Relaxed structures: Im-3m Li(111) on P63/mcm Zr5Al3C(0001)

3 cells of Li(111) on 1 of Zr5Al3C(0001), with [11-2] along [11-20]; the film is strained by −2.5% and −2.5% in the plane and +1.6% along its normal. The learned potential PET-MAD placed the film on the substrate, for up to three pairs of terminations. DFT then relaxed up to 6 Å on each side of the interface, with the rest of the substrate held and the rest of the film rigid, and the same atoms of each slab alone.

The interface (Al15C5Li36Zr25), relaxed in r2SCAN+rVV10:
81
Lattice="8.2969 0 0 -4.1485 7.1853 0 0 0 38.4" pbc="T T F"
Al -1.653 2.865 6.996
Al 2.497 4.323 7.001
Al -0.843 7.184 6.984
Zr 6.385 0.004 7.118
Zr 0.958 1.658 7.117
Zr -3.192 5.537 7.118
Zr 4.149 2.39 8.151
Zr 0.002 4.794 8.155
C 0 0.001 8.261
Al 4.908 0.002 9.657
Al 1.698 2.941 9.652
Al -2.452 4.246 9.651
Zr 1.857 0.001 9.784
Zr -0.925 1.609 9.788
Zr 3.224 5.58 9.789
C 0.003 0.001 11.147
Zr 4.15 2.397 11.159
Zr -0.001 4.788 11.158
Al 3.324 0 12.568
Zr 6.44 0 12.568
Zr 0.928 1.608 12.568
Al -1.662 2.879 12.568
Al 2.486 4.306 12.568
Zr -3.22 5.577 12.568
C 0 0 13.972
Zr 4.149 2.395 13.972
Zr 0 4.79 13.972
Zr 1.855 0 15.363
Al 4.962 0.001 15.404
Zr -0.928 1.607 15.365
Al 1.665 2.883 15.392
Al -2.482 4.3 15.399
Zr 3.219 5.576 15.366
C 0.004 0.007 16.739
Zr 4.151 2.401 16.837
Zr 0 4.788 16.835
Al 3.393 0.001 18.118
Zr 6.47 0.005 18.149
Zr 0.92 1.593 18.146
Al -1.694 2.939 18.131
Al 2.463 4.266 18.127
Zr -3.231 5.607 18.148
C 0.011 0.015 19.526
Zr 4.152 2.396 19.545
Zr 0.004 4.802 19.546
Li 2.005 0.001 20.439
Li -0.999 1.733 20.442
Li 3.155 5.466 20.451
Li 5.024 0.009 21.3
Li 1.627 2.824 21.308
Li -2.506 4.352 21.291
Li 0.02 0.026 21.94
Li 4.137 2.406 22.653
Li 0.002 4.789 22.654
Li 2.657 0 23.325
Li 6.959 2.299 23.322
Li 2.823 4.906 23.318
Li 5.499 0.001 24.28
Li 1.398 2.436 24.266
Li 5.537 4.768 24.274
Li 0.001 0.012 25.224
Li 4.141 2.396 25.476
Li -0.008 4.792 25.476
Li 2.76 0.004 26.385
Li 6.908 2.399 26.385
Li 2.76 4.794 26.385
Li 5.526 0.006 27.278
Li 1.378 2.401 27.278
Li 5.526 4.796 27.278
Li -0.005 0.008 28.405
Li 4.143 2.403 28.405
Li -0.005 4.799 28.405
Li 2.76 0.009 29.436
Li -1.389 2.404 29.436
Li 2.76 4.799 29.436
Li 5.525 0.012 30.139
Li 1.377 2.407 30.139
Li -2.772 4.802 30.139
Li -0.009 0.014 31.493
Li 4.14 2.409 31.493
Li -0.009 4.804 31.493

The strained slab of Im-3m Li(111) alone (Li36), relaxed in r2SCAN+rVV10:
36
Lattice="8.2969 0 0 -4.1485 7.1853 0 0 0 25.6" pbc="T T F"
Li 2.759 0.011 7.165
Li -1.375 2.403 7.167
Li 2.778 4.813 7.169
Li 5.518 0.011 8.466
Li 1.39 2.412 8.465
Li -2.754 4.792 8.472
Li 0 0.013 9.146
Li 4.152 2.411 9.178
Li 0.007 4.803 9.182
Li 2.753 0.016 10.231
Li -1.373 2.397 10.233
Li 2.778 4.817 10.235
Li 5.515 0.007 11.295
Li 1.385 2.412 11.295
Li -2.759 4.788 11.298
Li -0.004 0.008 12.193
Li 4.145 2.405 12.21
Li -0.001 4.799 12.212
Li 2.765 0.015 13.327
Li -1.384 2.411 13.327
Li 2.765 4.806 13.327
Li 5.531 0.018 14.22
Li 1.383 2.413 14.22
Li -2.766 4.808 14.22
Li 0 0.02 15.347
Li 4.148 2.415 15.347
Li 0 4.81 15.347
Li 2.765 0.021 16.378
Li -1.383 2.416 16.378
Li 2.765 4.811 16.378
Li 5.531 0.024 17.081
Li 1.382 2.419 17.081
Li -2.766 4.814 17.081
Li -0.003 0.026 18.435
Li 4.145 2.421 18.435
Li -0.003 4.816 18.435

The interface (Al15C5Li36Zr25), relaxed in r2SCAN+rVV10:
81
Lattice="8.2969 0 0 -4.1485 7.1853 0 0 0 38.4" pbc="T T F"
Zr 4.165 2.409 6.593
Zr -0.017 4.783 6.593
C -4.147 7.183 7.62
Al 3.339 0.003 7.954
Zr 6.237 0.003 8.035
Zr 1.031 1.785 8.039
Al -1.668 2.89 7.988
Al 2.476 4.295 7.956
Zr -3.115 5.398 8.037
C -4.147 7.182 9.156
Zr 4.141 2.394 9.319
Zr 0.005 4.798 9.318
Zr 1.872 0.001 10.731
Al 4.955 0.002 10.75
Zr -0.933 1.618 10.734
Al -2.474 4.287 10.748
Zr 3.216 5.566 10.732
Al 1.67 2.898 10.75
C 0 0 12.118
Zr 4.149 2.395 12.118
Zr 0 4.79 12.118
Al 3.324 0 13.523
Zr 6.44 0 13.523
Zr 0.928 1.608 13.523
Al -1.662 2.879 13.523
Al 2.486 4.306 13.523
Zr -3.22 5.577 13.523
Zr 4.156 2.389 14.916
Zr 0 4.804 14.916
C 0.002 0.007 14.972
Zr 1.881 0.012 16.312
Zr -0.929 1.635 16.318
Al 1.679 2.903 16.348
Zr 3.215 5.568 16.317
Al 4.955 0.004 16.388
Al -2.474 4.298 16.36
Zr 4.148 2.431 17.835
Zr 0.02 4.778 17.835
C 0.003 0.001 17.863
Zr 6.378 0.009 18.987
Zr 0.977 1.685 18.96
Zr -3.173 5.523 18.982
Al 3.348 0.008 19.072
Al -1.658 2.889 19.111
Al 2.485 4.301 19.15
Li 4.177 2.417 20.677
Li 0.022 4.821 20.677
Li 0.011 0.007 21.36
Li 2.781 0.022 21.658
Li -1.349 2.407 21.691
Li 2.806 4.83 21.725
Li 1.421 2.427 22.535
Li 5.536 0.045 22.592
Li -2.704 4.812 22.594
Li 4.186 2.439 23.767
Li 0.048 4.824 23.766
Li 0.041 0.05 23.981
Li 2.815 0.023 24.624
Li -1.361 2.438 24.641
Li 2.802 4.819 24.654
Li 5.562 0.033 25.689
Li 1.416 2.418 25.674
Li -2.727 4.82 25.692
Li 0.032 0.025 26.789
Li 4.181 2.42 26.789
Li 0.032 4.815 26.789
Li 2.799 0.027 27.683
Li -1.35 2.422 27.683
Li 2.799 4.817 27.683
Li 5.564 0.029 28.809
Li 1.416 2.425 28.809
Li -2.733 4.82 28.809
Li 0.033 0.03 29.84
Li 4.181 2.425 29.84
Li 0.032 4.82 29.84
Li 2.798 0.033 30.543
Li -1.351 2.428 30.543
Li 2.798 4.823 30.543
Li 5.561 0.035 31.898
Li 1.413 2.43 31.898
Li -2.736 4.825 31.898
